Relaxed point defects in La3Ni4Si4 (I4/mmm)

Each is one defect in a periodic cell, named by the atoms that it adds and removes. Nearby atoms may have rearranged, and its site needn't be the most stable one. Unless it was free, the lattice is the bulk crystal's, which may come from another functional.

One interstitial He atom (HeLa6Ni8Si8, net moment 0.5 μB), relaxed in r2SCAN with the lattice free:
23
Lattice="4.0668 4.0657 -0.0001 2.0553 -2.0485 -12.7871 0.0283 -0.0135 -25.5802" pbc="T T T"
He 4.173 2.031 -32.015
Ni 2.13 0 -28.071
Ni 4.162 2.035 -28.079
La 0.09 0.006 -25.618
Si 2.123 2.041 -24.3
Ni 2.127 0.003 -23.165
Ni 4.159 2.036 -23.161
Si 0.082 0.01 -22.058
La 2.126 -1.988 -20.853
La 2.124 1.997 -20.856
La 0.125 0.008 -17.591
La 4.109 0.004 -17.587
Si 2.111 2.052 -16.388
Ni 2.114 0.008 -15.279
Ni 4.149 2.04 -15.283
Si 0.075 0.012 -14.146
La 2.11 2.047 -12.828
Si 0.075 0.012 -11.511
Ni 2.111 0.009 -10.372
Ni 4.147 2.043 -10.365
Si 2.115 2.045 -9.269
Si 0.067 0.012 -3.598
Si 2.097 2.052 -1.356
